Relaxed structures: amorphous SiO2/HfO2 with an oxide layer of 75% Cs and 25% Sm

Each slab has the added oxide between SiO2 below and HfO2 above. Learned potentials melted, quenched and relaxed it. DFT then relaxed only its middle, for up to 12 steps.

A slab (Cs6Hf24O102Si24Sm2), relaxed in r2SCAN:
158
Lattice="10.5 0 0 0 10.5 0 0 0 30" pbc="T T F"
O 8.869 8.301 5.187
O 10.175 5.834 5.308
O 0.759 0.532 5.444
O 6.502 7.397 5.434
O 6.655 10.052 5.437
O 0.396 3.266 5.49
O 6.299 2.237 5.573
O 8.28 4 5.588
O 0.887 8.255 5.749
Si 7.415 8.677 5.831
Si 10.03 7.358 5.875
Si 9.808 4.388 5.982
O 5.803 4.938 5.986
Si 6.811 3.659 6.18
Si 0.844 1.93 6.295
Si 6.358 0.833 6.418
Si 0.954 9.727 6.43
Si 6.037 6.415 6.629
O 2.39 1.992 6.858
O 4.859 0.7 7.134
O 2.43 9.941 7.098
O 7.738 0.859 7.317
O 4.779 7.23 7.271
O 9.678 7.114 7.438
O 10.222 1.77 7.494
O 7.6 8.695 7.473
O 10.159 9.803 7.452
Si 3.263 0.778 7.568
O 9.866 4.404 7.597
O 6.827 3.411 7.776
O 7.197 6.24 7.788
Si 9.21 0.554 7.964
Si 8.287 7.394 8.206
O 2.878 5.903 8.338
O 4.265 3.652 8.595
Si 3.914 7.117 8.614
Si 5.841 3.471 9.062
O 1.521 3.842 9.145
Si 10.433 4.261 9.088
O 3.118 0.798 9.159
Si 3 4.521 9.22
O 2.933 8.284 9.272
O 9.128 0.571 9.585
O 9.415 3.211 9.784
O 8.506 7.529 9.79
O 6.195 4.808 9.903
O 4.981 7.313 9.876
O 10.258 5.592 9.991
O 6.179 2.215 10.051
Si 9.387 1.831 10.593
Si 3.882 8.323 10.617
O 3.367 4.985 10.75
Si 3.325 0.616 10.757
Si 9.284 6.548 10.884
O 4.365 9.81 10.967
O 3.756 2.026 11.307
O 0.239 1.831 11.431
Si 6.557 5.099 11.437
O 2.037 0.032 11.604
O 8.057 5.646 11.562
O 8.178 1.826 11.669
Si 6.567 2.144 11.661
O 3.335 7.432 11.888
Si 3.818 5.852 12.066
O 9.995 7.257 12.076
O 5.463 6.033 12.178
Cs 7.806 9.341 12.226
O 6.396 3.69 12.254
Si 1.026 0.934 12.572
O 5.877 1.271 12.775
Cs 0.03 4.31 13.25
O 1.902 1.983 13.449
Sm 3.989 2.732 13.365
O 3.304 5.087 13.37
O 0.021 0.083 13.452
Cs 1.379 8.196 13.891
O 4.417 1.921 15.432
Cs 7.804 1.483 15.465
Cs 5.433 6.262 15.866
Cs 1.538 0.924 16.093
Si 4.57 2.804 16.749
O 6.076 3.448 16.82
O 10.453 4.078 16.765
Sm 1.599 5.606 16.817
O 2.879 7.676 16.803
O 3.31 3.894 16.851
O 4.421 2.021 18.211
O 0.697 7.107 18.342
O 8.394 2.27 18.396
O 5.092 7.376 18.532
Hf 3.212 8.567 18.513
O 4.884 9.865 18.543
O 1.384 2.213 18.599
O 8.303 4.785 18.61
O 8.282 7.504 18.613
O 1.325 9.759 18.624
O 8.34 9.982 18.617
Hf 10.079 3.494 18.68
Hf 6.721 3.55 18.813
O 1.486 4.73 18.785
O 4.852 4.577 18.88
Hf 10.009 8.646 19.046
Hf 3.054 3.438 19.096
Hf 6.616 8.655 19.105
O 2.994 7.205 19.975
Hf 4.758 0.749 20.076
Hf 1.339 0.787 20.101
Hf 8.354 0.933 20.054
O 6.484 1.976 20.074
Hf 4.843 6.094 20.165
Hf 8.329 6.1 20.17
Hf 1.224 6.158 20.202
O 10.075 1.98 20.257
O 3.133 1.977 20.459
O 10.075 4.759 20.498
O 6.596 7.278 20.548
O 3.116 9.96 20.532
O 6.661 4.751 20.592
O 10.04 7.348 20.577
O 6.55 10.009 20.605
O 10.084 10.003 20.587
O 3.07 4.785 20.684
O 4.83 0.648 22.258
O 1.326 0.653 22.258
O 8.334 0.652 22.262
O 1.33 5.903 22.27
O 4.832 5.899 22.267
O 8.337 5.901 22.266
O 1.333 3.376 22.466
O 4.83 3.372 22.456
O 8.335 3.375 22.461
O 1.334 8.623 22.458
O 4.835 8.621 22.452
O 8.338 8.624 22.456
Hf 6.582 4.489 22.747
Hf 3.084 9.738 22.738
Hf 6.586 9.739 22.741
Hf 10.085 9.743 22.744
Hf 3.083 4.49 22.754
Hf 10.084 4.492 22.755
Hf 1.331 1.901 23.848
Hf 4.83 1.901 23.843
Hf 8.332 1.903 23.848
Hf 4.836 7.155 23.848
Hf 8.337 7.155 23.849
Hf 1.335 7.157 23.853
O 3.08 0.607 24.209
O 6.582 0.608 24.214
O 10.082 0.61 24.219
O 3.084 5.862 24.224
O 6.587 5.859 24.219
O 10.084 5.862 24.228
O 3.084 3.049 24.281
O 6.579 3.049 24.271
O 10.082 3.052 24.28
O 3.087 8.304 24.271
O 6.586 8.301 24.27
O 10.086 8.306 24.276

A slab (Cs6Hf24O102Si24Sm2), relaxed in r2SCAN:
158
Lattice="10.5 0 0 0 10.5 0 0 0 30" pbc="T T F"
O 4.819 0.511 5.194
O 5.513 8.206 5.346
O 2.461 5.691 5.357
O 10.147 10.12 5.434
O 2.208 0.648 5.522
O 3.628 3.132 5.548
O 5.112 5.533 5.534
O 7.657 6.452 5.499
O 1.726 8.403 5.461
O 7.354 10.024 5.462
O 10.402 6.494 5.728
Si 5.764 9.775 5.789
Si 3.611 1.467 5.87
Si 6.106 6.777 5.938
Si 1.202 9.896 5.94
Si 3.704 4.766 5.96
Si 1.471 6.856 5.995
Si 8.765 9.824 6.278
Si 8.962 6.721 6.47
O 8.879 8.307 6.875
O 5.441 9.821 7.396
O 8.666 0.412 7.468
O 3.866 1.414 7.471
O 6.324 6.992 7.543
O 1.096 9.805 7.545
O 8.414 3.063 7.616
O 3.632 4.993 7.581
O 1.766 6.825 7.604
O 8.94 5.704 7.749
Si 5.03 0.634 8.288
O 6.371 1.542 8.338
Si 7.987 1.631 8.265
Si 3.048 6.274 8.426
Si 8.961 4.293 8.546
O 4.09 7.516 8.624
O 1.317 1.579 8.856
O 0.04 3.918 8.907
Si 5.569 6.937 8.982
Si 1.218 10.477 9.047
O 5.109 5.469 9.545
Si 1.252 3.017 9.632
O 8.606 1.482 9.737
O 4.598 0.523 9.788
O 2.868 3.494 9.752
O 8.024 4.345 9.873
O 2.377 6.047 9.922
O 2.426 9.79 9.908
Cs 10.109 7.099 9.96
O 6.539 7.773 9.976
O 0 10.106 10.083
Si 4.266 4.256 10.365
O 5.541 3.314 10.639
Si 3.735 10.129 10.796
O 6.939 10.289 10.894
Si 7.978 1.016 11.144
O 0.588 2.752 11.078
Si 7.044 3.88 11.174
Si 6.269 8.819 11.228
O 4.647 8.892 11.225
Si 2.477 5.947 11.628
O 3.785 4.944 11.747
Si 10.423 10.057 11.731
O 7.499 2.397 11.802
O 3.557 0.512 12.136
O 9.097 0.434 12.176
O 1.176 5.03 12.151
O 10.289 8.575 12.248
O 7.04 4.98 12.282
O 2.591 7.253 12.447
Si 0.936 3.451 12.529
O 1.036 0.363 12.588
O 6.805 8.33 12.628
O 2.398 2.741 12.842
Si 2.392 1.139 13.062
Sm 8.667 7.808 13.635
O 10.434 3.04 13.694
Cs 5.747 2.348 14.172
Cs 5.183 6.247 14.16
O 2.491 0.863 14.62
Sm 9.916 1.031 14.862
O 9.112 9.45 15.047
Cs 1.854 8.184 15.056
O 8.328 6.864 15.517
O 8.229 1.83 15.988
O 3.956 2.805 16.353
Hf 2.717 1.303 16.632
O 0.761 0.702 16.817
O 3.642 10.129 16.788
Hf 8.501 8.312 16.892
O 6.755 9.705 16.857
Cs 9.22 4.508 17.02
O 4.888 7.397 17.206
O 10.403 8.124 17.466
Hf 7.599 0.964 17.616
O 6.247 4.342 17.613
Hf 5.066 9.236 17.747
Hf 4.654 3.274 18.212
O 7.636 7.116 18.235
O 8.913 10.092 18.159
Hf 0.437 9.869 18.338
Hf 5.926 6.145 18.392
O 5.79 1.424 18.547
O 2.784 2.027 18.608
O 3.862 5.068 18.704
O 8.19 2.123 19.133
O 2.086 9.014 19.123
O 4.97 9.168 19.683
O 0.327 0.589 19.988
O 5.081 3.369 20.288
Cs 0.018 6.102 20.346
O 5.702 6.206 20.322
Hf 1.97 2.006 20.428
O 0.305 3.121 20.374
Hf 6.53 2.021 20.561
Hf 4.037 5.235 20.746
Hf 3.319 8.915 20.655
Hf 9.388 1.832 20.757
O 2.881 6.984 21.14
O 2.725 0.248 21.223
O 7.738 0.492 21.2
O 7.854 3.322 21.242
O 2.685 3.705 21.221
O 4.007 1.878 22.847
O 4.003 5.377 22.847
O 4.008 8.891 22.848
O 9.26 1.878 22.865
O 9.255 5.382 22.864
O 9.264 8.888 22.866
O 1.475 5.377 23.048
O 1.477 1.878 23.052
O 6.734 1.88 23.057
O 6.729 5.382 23.051
O 1.48 8.88 23.053
O 6.735 8.883 23.056
Hf 2.595 0.13 23.334
Hf 2.591 3.628 23.331
Hf 7.845 3.631 23.347
Hf 2.59 7.129 23.33
Hf 7.844 7.131 23.348
Hf 7.849 0.132 23.351
Hf 0.011 1.876 24.448
Hf 5.254 1.88 24.438
Hf 0.009 5.376 24.447
Hf 5.253 5.38 24.436
Hf 0.014 8.878 24.448
Hf 5.257 8.883 24.436
O 3.963 0.135 24.809
O 9.218 0.131 24.827
O 3.96 3.631 24.804
O 9.213 3.63 24.821
O 3.961 7.132 24.799
O 9.214 7.131 24.821
O 1.161 0.127 24.868
O 6.404 0.13 24.87
O 1.156 3.627 24.866
O 6.4 3.633 24.865
O 1.157 7.125 24.863
O 6.399 7.131 24.867

A slab (Cs6Hf24O102Si24Sm2), relaxed in r2SCAN:
158
Lattice="10.5 0 0 0 10.5 0 0 0 30" pbc="T T F"
O 3.032 5.545 5.133
O 3.666 2.724 5.209
O 1.016 7.548 5.167
O 8.821 7.913 5.434
O 10.329 9.98 5.358
O 4.324 0.111 5.594
O 6.169 8.656 5.558
O 1.853 0.997 5.741
O 6.963 6.157 5.798
Si 2.386 6.914 5.815
O 3.54 8.05 5.795
Si 10.304 8.427 5.836
O 9.912 2.078 5.854
Si 3.625 4.202 5.899
Si 3.38 1.358 6.061
Si 7.364 7.682 6.101
Si 4.714 9.126 6.139
Si 0.332 0.782 6.176
O 7.902 3.769 6.286
O 5.187 4.408 6.266
O 10.488 4.592 6.578
Si 6.7 4.818 6.644
Si 9.413 3.357 6.721
O 2.556 3.998 7.122
O 1.871 6.428 7.298
Si 1.29 4.928 7.534
O 10.494 8.426 7.466
O 3.558 1.579 7.668
O 7.48 7.823 7.701
O 4.841 9.188 7.74
O 0.295 0.471 7.78
O 9.469 2.91 8.282
O 6.757 5.049 8.255
Si 10.331 9.633 8.555
O 4.723 3.605 8.882
Si 4.282 2.04 9.044
O 0.984 4.425 9.036
O 5.452 0.887 9.164
Si 7.702 8.325 9.216
O 8.868 9.473 9.187
Si 5.117 9.784 9.191
Si 10.117 3.718 9.568
Si 5.898 4.546 9.554
O 0.926 9.508 9.711
O 6.39 9.034 9.819
O 3.785 9.445 10.042
O 8.064 7.115 10.197
O 7.993 1.155 10.346
O 9.471 4.987 10.351
O 3.571 1.876 10.521
O 6.856 3.579 10.483
O 5.325 5.746 10.456
O 10.369 2.428 10.588
Si 9.357 1.323 11.248
Si 9.157 6.431 11.19
O 10.326 7.673 11.238
Si 0.529 9.116 11.21
Si 7.148 2.22 11.288
Si 3.545 9.097 11.604
O 10.123 10.457 11.75
Si 4.633 6.126 11.941
Si 4.172 1.507 12.016
O 4.341 7.771 11.988
O 1.94 9.038 12.012
O 5.814 1.763 12.052
O 3.263 5.336 12.151
O 8.45 2.176 12.395
O 4.08 10.413 12.399
O 8.932 6.071 12.686
Cs 0.765 4.244 12.779
O 3.482 2.334 13.17
O 5.569 5.711 13.197
Sm 4.05 4.292 14.141
Cs 1.161 1.008 14.623
Cs 0.498 7.562 14.591
Cs 6.915 0.167 14.869
Cs 7.961 4.856 15.013
O 2.229 4.967 15.1
O 9.152 9.119 16.117
O 4.848 3.876 16.227
O 10.379 3.344 16.266
Hf 1.453 4.558 16.841
O 0.197 6.038 16.889
O 0.284 0.892 17.189
O 2.773 2.395 17.212
O 5.379 1.518 17.257
Cs 5.385 6.707 17.298
O 8.201 1.14 17.437
Si 4.382 2.818 17.354
Hf 9.382 9.87 17.79
Hf 9.538 2.602 17.899
O 2.807 5.494 18.133
O 8.312 4.267 18.326
Hf 1.859 0.86 18.493
O 3.429 10.136 18.507
Hf 6.57 1.004 18.783
O 0.587 3.964 18.844
Sm 9.757 5.98 18.84
O 0.811 9.624 18.799
O 7.314 9.613 18.819
O 4.55 3.393 18.89
O 9.368 8.149 19.091
O 10.357 1.625 19.578
O 7.507 2.351 19.786
O 4.072 7.533 19.783
O 7.531 6.386 19.908
Hf 2.871 5.996 19.957
O 1.098 6.822 20.125
O 5.047 0.972 20.18
O 2.365 1.858 20.215
Hf 7.525 4.274 20.286
Hf 4.071 9.477 20.261
Hf 7.64 8.348 20.429
Hf 0.504 8.693 20.481
Hf 0.666 3.06 20.638
Hf 4.198 2.687 20.718
O 2.472 4.238 21.043
O 9.421 4.224 21.023
O 5.683 4.114 21.115
O 5.922 9.156 21.078
O 2.27 9.5 21.102
O 9.245 9.351 21.182
O 0.567 0.568 22.739
O 4.074 0.57 22.734
O 7.577 0.564 22.743
O 0.563 5.816 22.74
O 4.073 5.815 22.736
O 7.569 5.814 22.739
O 0.568 3.291 22.928
O 4.071 3.294 22.929
O 7.568 3.287 22.929
O 0.572 8.543 22.931
O 4.076 8.545 22.919
O 7.578 8.54 22.931
Hf 2.318 4.411 23.221
Hf 5.822 4.412 23.223
Hf 9.317 4.41 23.221
Hf 2.325 9.663 23.217
Hf 5.828 9.663 23.218
Hf 9.325 9.663 23.229
Hf 0.57 1.827 24.32
Hf 4.072 1.828 24.318
Hf 7.57 1.826 24.324
Hf 0.569 7.077 24.32
Hf 4.072 7.08 24.313
Hf 7.571 7.075 24.321
O 2.326 0.539 24.685
O 5.822 0.539 24.687
O 9.325 0.538 24.7
O 2.319 2.979 24.748
O 9.318 2.978 24.749
O 2.319 5.791 24.685
O 5.822 5.789 24.692
O 9.319 5.786 24.692
O 2.325 8.23 24.742
O 5.82 8.23 24.743
O 5.819 2.98 24.753
O 9.322 8.228 24.756

A slab (Cs6Hf24O102Si24Sm2), relaxed in r2SCAN:
158
Lattice="10.5 0 0 0 10.5 0 0 0 30" pbc="T T F"
O 9.397 2.346 5.074
O 0.727 4.237 5.107
O 8.346 4.826 5.081
O 1.41 1.772 5.543
Si 9.644 3.925 5.475
O 10.32 10.194 5.564
O 6.551 6.678 5.687
O 3.377 3.662 5.751
Si 10.37 1.303 5.86
Si 1.814 3.294 5.954
O 2.364 9.515 6.068
Si 7.235 5.285 6.197
O 6.019 4.172 6.342
O 4.699 8.564 6.293
Si 0.819 9.331 6.519
O 4.219 6.012 6.612
Si 4.443 4.417 6.735
Si 5.361 7.169 6.679
O 0.429 7.787 6.848
O 9.6 4.135 7.062
Si 3.451 9.07 7.197
O 9.992 1.498 7.441
O 1.483 3.366 7.552
O 7.773 5.666 7.707
O 2.749 7.837 8.034
O 0.869 9.965 8.019
Si 0.24 4.218 8.181
Si 1.226 7.245 8.196
O 5.928 7.349 8.207
O 4.053 10.207 8.2
O 4.112 3.984 8.259
O 0.948 5.666 8.292
Si 10.428 0.563 8.694
Si 7.148 6.554 8.919
O 9.067 10.404 9.243
O 6.415 0.239 9.451
O 9.919 3.712 9.478
O 8.186 7.582 9.647
O 0.67 7.765 9.606
Si 4.839 10.355 9.617
Si 3.596 4.169 9.766
O 0.8 1.217 9.869
O 6.611 5.572 10.097
Si 7.85 0.32 10.219
O 2.208 3.397 10.159
O 3.381 5.715 10.254
O 4.193 1.03 10.531
O 4.566 8.999 10.477
O 8.232 1.856 10.705
O 4.773 3.589 10.703
Si 9.223 3.173 10.857
Si 1.355 2.271 10.967
Si 0.878 7.826 11.194
Si 8.36 8.084 11.212
O 7.797 9.62 11.342
O 2.008 8.966 11.495
O 8.453 4.397 11.55
Si 7.187 5.409 11.614
O 0.034 2.809 11.746
O 9.897 8.149 11.743
Si 3.038 6.061 11.827
O 1.455 6.439 11.844
Si 3.618 8.863 11.799
Si 3.82 1.153 12.114
O 2.264 1.607 12.123
O 7.612 6.914 12.079
Si 4.787 3.831 12.299
O 3.872 7.361 12.347
O 6.123 4.691 12.617
O 3.487 4.753 12.694
O 3.963 10.157 12.748
O 4.678 2.312 12.902
Cs 9.519 6.108 14.727
Cs 0.678 10.397 14.821
O 6.846 7.39 15.716
O 0.885 7.909 15.672
Cs 7.736 1.397 16.105
Cs 6.117 4.713 16.113
Cs 3.879 8.17 16.512
O 8.87 4.031 16.578
Cs 2.207 2.621 16.875
O 9.081 9.527 17.159
Hf 7.429 8.232 17.303
O 6.136 9.842 17.439
O 1.841 9.92 17.443
Hf 0.297 8.359 17.489
O 9.161 6.909 17.573
O 0.858 4.692 18.028
Hf 9.288 4.939 18.198
O 7.146 1.6 18.835
O 3.899 4.299 18.83
O 7.158 4.677 18.848
O 6.734 7.237 18.93
O 3.735 1.489 18.993
O 0.94 7.079 18.992
O 0.563 1.499 19.11
Hf 5.572 0.321 19.183
O 3.778 6.771 19.157
O 0.287 9.422 19.309
Hf 2.091 0.023 19.427
Hf 2.16 5.418 19.355
Sm 8.947 0.182 19.465
Hf 5.468 5.529 19.544
O 4.006 9.484 19.538
O 9.524 3.876 19.953
O 6.846 9.647 20.144
Hf 3.835 2.745 20.641
Sm 7.39 3.048 20.581
Hf 0.386 2.641 20.728
O 2.024 3.905 20.667
Hf 7.488 7.871 20.809
Hf 0.29 7.969 20.777
Hf 3.647 7.976 20.793
O 5.374 4.142 20.949
O 2.008 9.144 21.014
O 9.099 9.078 21.03
O 5.435 1.434 21.07
O 9.099 6.596 21.134
O 2.173 1.384 21.181
O 9.165 1.536 21.231
O 2.094 6.577 21.205
O 5.557 6.879 21.2
O 0.33 2.576 22.864
O 3.836 2.572 22.862
O 7.336 2.574 22.863
O 0.328 7.828 22.876
O 3.835 7.824 22.874
O 7.337 7.826 22.875
O 0.337 0.048 23.062
O 3.837 0.046 23.059
O 7.338 0.046 23.062
O 0.338 5.301 23.07
O 3.838 5.299 23.066
O 7.339 5.299 23.067
Hf 2.087 1.162 23.345
Hf 5.589 1.161 23.345
Hf 9.087 1.164 23.348
Hf 2.088 6.414 23.359
Hf 5.59 6.413 23.359
Hf 9.087 6.417 23.362
Hf 3.838 3.824 24.448
Hf 0.338 3.825 24.451
Hf 7.339 3.823 24.45
Hf 0.336 9.081 24.458
Hf 3.837 9.079 24.454
Hf 7.338 9.079 24.457
O 2.087 2.531 24.816
O 5.587 2.53 24.817
O 9.086 2.531 24.823
O 2.085 7.785 24.829
O 5.586 7.784 24.831
O 9.085 7.785 24.837
O 2.091 4.971 24.882
O 5.588 4.97 24.881
O 9.089 4.972 24.883
O 2.089 10.226 24.876
O 5.586 10.226 24.877
O 9.088 10.228 24.879

A slab (Cs6Hf24O102Si24Sm2), relaxed in r2SCAN:
158
Lattice="10.5 0 0 0 10.5 0 0 0 30" pbc="T T F"
O 6.332 1.3 5.049
O 9.19 0.723 5.07
O 3.861 0.31 5.213
O 1.359 10.039 5.296
O 3.289 8.157 5.476
O 3.444 5.372 5.629
Si 7.74 1.018 5.824
Si 10.483 0.13 5.941
Si 4.929 1.329 5.903
Si 2.856 9.693 5.859
O 4.402 2.863 5.983
Si 3.821 6.833 6.255
O 5.456 6.79 6.273
O 7.414 4.981 6.542
O 1.947 3.514 6.628
Si 3.469 4.04 6.579
O 8.003 7.577 6.638
O 7.447 10.14 6.606
O 0.426 1.409 6.811
O 7.867 2.301 6.81
O 9.841 3.925 6.777
O 9.927 9.384 6.814
Si 6.879 6.454 6.967
Si 0.567 2.962 7.203
Si 8.284 3.799 7.238
Si 8.409 9.022 7.244
O 5.157 0.792 7.437
O 3.045 9.826 7.489
O 3.082 6.84 7.734
O 3.98 4.497 8.084
O 5.314 8.679 8.257
Si 4.472 10.071 8.262
O 6.716 6.516 8.586
O 0.556 2.949 8.821
O 8.104 3.951 8.83
O 8.279 9.181 8.835
Si 3.437 5.814 8.912
Si 5.769 7.529 9.385
O 3.983 0.01 9.774
O 2.138 5.457 9.795
O 4.51 6.585 9.841
Sm 10.161 9.461 9.87
O 9.949 7.324 10.213
O 1.469 1.006 10.254
Si 0.703 2.423 10.307
Si 8.535 3.45 10.338
O 1.834 9.005 10.484
O 9.608 2.195 10.607
Si 2.648 10.384 10.734
O 6.51 7.946 10.751
O 9.353 4.72 10.883
O 7.067 0.354 11.317
O 7.313 3.03 11.294
O 1.424 3.478 11.331
Si 1.901 5.058 11.341
Si 9.69 6.231 11.301
O 0.726 6.009 12.039
O 9.595 9.708 12.039
O 3.326 5.179 12.111
Si 6.869 1.747 12.246
Si 6.998 7.452 12.212
O 2.751 0.026 12.333
O 8.425 6.642 12.281
Si 8.098 10.17 12.432
O 3.572 7.79 12.527
O 5.827 6.464 12.827
Sm 1.597 8.605 12.844
Si 4.159 6.385 12.921
O 7.291 8.84 13.049
O 5.608 2.112 13.089
O 8.062 1.079 13.307
Cs 3.025 2.641 14.03
O 3.867 5.923 14.459
Cs 5.088 10.012 14.75
O 1.875 7.665 14.858
Cs 9.961 2.36 15.22
Cs 6.324 4.38 15.264
Si 2.586 6.34 15.466
O 1.602 5.117 15.844
O 8.525 0.263 16.376
O 1.81 1.026 16.417
O 5.799 1.751 16.905
O 3.323 6.537 16.915
Cs 9.655 8.072 17.176
O 3.53 3.328 17.266
Hf 7.328 0.5 17.743
O 6.034 9.468 17.709
Si 4.844 2.58 17.897
Cs 2.889 9.045 17.902
Hf 2.088 1.935 17.988
Hf 2.26 5.191 17.997
O 0.857 3.539 18.099
O 5.791 3.704 18.542
O 1.042 6.465 18.899
O 4.089 1.554 18.979
O 7.724 7.079 19.204
O 8.141 9.825 19.241
O 8.13 1.907 19.312
O 0.779 1.282 19.387
O 4.701 7.518 19.419
Hf 6.389 8.55 19.466
O 3.293 5.084 19.726
Hf 10.146 3.11 19.815
Hf 6.843 3.407 20.143
O 8.596 4.437 20.099
O 2.865 9.957 20.706
O 0.759 4.277 20.808
O 6.11 10.162 20.759
Hf 8.273 0.407 20.939
Hf 1.065 6.192 20.904
Hf 4.47 6.245 20.851
Hf 7.95 6.247 20.948
Hf 4.35 0.745 21.026
O 6.175 5.021 21.014
Hf 1.157 0.385 21.152
O 9.927 9.898 21.226
O 6.148 2.111 21.438
O 9.794 6.995 21.422
O 2.725 1.889 21.531
O 9.728 1.975 21.45
O 2.739 7.129 21.516
O 6.368 7.481 21.479
O 1.014 0.815 23.129
O 4.51 0.816 23.131
O 8.013 0.815 23.13
O 1.014 6.066 23.133
O 4.511 6.065 23.134
O 8.01 6.067 23.134
O 1.011 3.337 23.322
O 4.512 3.337 23.326
O 8.012 3.337 23.325
O 1.011 8.587 23.324
O 4.514 8.589 23.323
O 8.011 8.587 23.328
Hf 2.761 2.219 23.615
Hf 6.261 2.22 23.615
Hf 9.761 2.219 23.614
Hf 2.763 7.47 23.617
Hf 6.26 7.468 23.62
Hf 9.761 7.469 23.619
Hf 1.012 4.803 24.712
Hf 4.511 4.803 24.715
Hf 8.012 4.803 24.713
Hf 1.012 10.054 24.711
Hf 4.513 10.054 24.712
Hf 8.012 10.053 24.713
O 2.76 0.843 25.087
O 6.263 0.837 25.082
O 9.761 0.839 25.083
O 6.263 3.648 25.144
O 9.762 3.65 25.142
O 2.759 3.652 25.141
O 2.761 6.094 25.09
O 6.259 6.088 25.09
O 9.762 6.09 25.087
O 2.763 8.903 25.14
O 6.261 8.897 25.149
O 9.762 8.899 25.145

A slab (Cs6Hf24O102Si24Sm2), relaxed in r2SCAN:
158
Lattice="10.5 0 0 0 10.5 0 0 0 30" pbc="T T F"
O 3.067 4.83 5.141
O 4.667 7.1 5.21
O 5.625 4.54 5.261
O 2.52 8.545 5.337
O 5.421 1.825 5.522
O 1.335 2.779 5.551
O 0.708 10.421 5.594
Si 4.436 5.567 5.655
O 0.04 7.7 5.671
O 4.965 9.688 5.654
O 9.241 5.176 5.782
Si 4.02 8.399 5.946
O 3.071 0.876 6.043
O 7.597 3.036 6.02
Si 5.995 3.208 6.126
Si 1.106 8.886 6.054
Si 1.522 1.25 6.157
Si 2.011 4.146 6.183
Si 4.64 0.647 6.288
Si 10.241 6.297 6.449
O 1.077 5.396 6.637
Si 8.636 4.002 6.751
O 4.352 5.691 7.276
O 9.753 3.099 7.492
O 2.792 3.655 7.537
O 3.855 8.33 7.576
O 1.115 1.322 7.702
O 5.402 3.393 7.651
O 1.316 8.785 7.681
O 5.012 0.699 7.872
O 7.817 4.798 7.907
O 9.558 6.74 7.869
Si 4.153 4.334 8.135
Si 10.461 2.067 8.51
Si 2.661 8.774 8.598
Si 8.626 5.834 8.837
O 9.308 1.025 8.899
Si 5.031 0.209 9.436
O 7.703 7.126 9.433
O 3.359 9.981 9.415
O 6.54 1.074 9.649
O 0.659 2.832 9.741
O 4.133 4.112 9.737
O 2.216 7.642 9.69
O 5.8 9.193 9.867
Si 8.069 0.882 9.966
O 9.081 4.857 10.07
Si 7.255 8.497 10.257
O 8.317 9.778 10.292
O 4.292 1.388 10.551
O 1.474 5.297 10.58
Si 4.05 2.961 10.897
O 8.501 2.164 10.951
Si 1.139 3.771 10.972
Si 2.197 6.701 10.991
Cs 0.718 10.269 11.221
Si 8.814 3.735 11.257
O 2.51 3.07 11.537
O 3.719 6.411 11.48
O 7.398 7.951 11.799
O 10.325 3.735 11.983
O 5.095 3.283 12.091
O 7.605 4.319 12.154
O 1.386 7.408 12.211
Si 4.417 6.763 12.908
O 5.098 8.24 12.888
O 6.59 10.302 12.864
Si 6.181 4.129 12.988
Si 6.679 8.731 13.037
Sm 4.425 0.278 13.097
O 5.534 5.632 13.213
O 2.587 9.498 13.325
Si 1.991 8.038 13.687
O 3.232 6.924 14.005
Cs 9.361 6.238 14.154
O 6.479 3.453 14.371
O 7.201 8.203 14.465
O 0.897 7.986 14.803
O 4.593 0.795 15.081
Cs 9.935 1.875 15.535
O 7.528 0.403 16.22
Sm 6.11 2.124 16.188
Hf 6.978 9.115 16.287
Cs 6.058 5.696 16.422
Cs 1.63 5.983 16.946
Cs 2.473 10.103 16.878
O 8.003 3.141 17.286
O 1.042 3.229 17.347
O 8.294 8.183 17.314
O 5.309 8.739 17.307
O 4.848 3.406 17.54
O 6.407 1.442 18.992
O 10.027 1.383 18.987
O 9.927 6.518 18.973
O 3.386 7.081 18.988
Hf 8.278 2.607 19.093
O 6.509 6.654 19.083
Hf 1.072 2.885 19.162
Hf 5.048 8.179 19.212
O 3.022 1.998 19.276
Hf 8.395 7.763 19.265
Hf 4.913 2.927 19.382
O 9.731 3.795 19.931
O 1.639 4.702 19.944
O 6.834 9.076 19.91
O 6.86 3.821 19.969
O 4.458 9.858 20.147
O 1.507 9.959 20.067
O 9.39 9.09 20.265
O 4.491 4.597 20.438
Hf 10.274 5.601 20.625
Hf 3.012 6.03 20.617
Hf 6.421 0.333 20.686
Hf 10.231 0.252 20.656
Hf 2.943 0.568 20.721
Hf 6.375 5.56 20.747
O 8.235 1.306 21.049
O 8.287 6.49 21.096
O 1.236 1.747 21.242
O 4.855 1.668 21.216
O 4.861 7.029 21.196
O 1.282 6.881 21.262
O 3.039 0.419 22.839
O 6.54 0.42 22.837
O 10.04 0.421 22.838
O 3.039 5.669 22.841
O 6.539 5.67 22.839
O 10.042 5.671 22.84
O 3.041 2.947 23.034
O 6.54 2.946 23.032
O 10.042 2.948 23.033
O 3.041 8.195 23.036
O 6.542 8.196 23.032
O 10.041 8.197 23.033
Hf 1.29 1.834 23.323
Hf 4.79 1.834 23.322
Hf 8.291 1.834 23.321
Hf 1.29 7.083 23.325
Hf 4.79 7.083 23.324
Hf 8.291 7.083 23.324
Hf 3.041 4.418 24.424
Hf 6.541 4.418 24.423
Hf 10.042 4.419 24.422
Hf 3.042 9.669 24.424
Hf 6.541 9.669 24.42
Hf 10.041 9.67 24.423
O 1.288 0.464 24.797
O 4.791 0.464 24.796
O 8.289 0.463 24.794
O 1.292 3.272 24.847
O 4.791 3.273 24.847
O 8.29 3.272 24.846
O 1.288 5.714 24.799
O 4.79 5.715 24.799
O 8.29 5.712 24.796
O 1.291 8.522 24.849
O 4.792 8.524 24.846
O 8.291 8.522 24.848
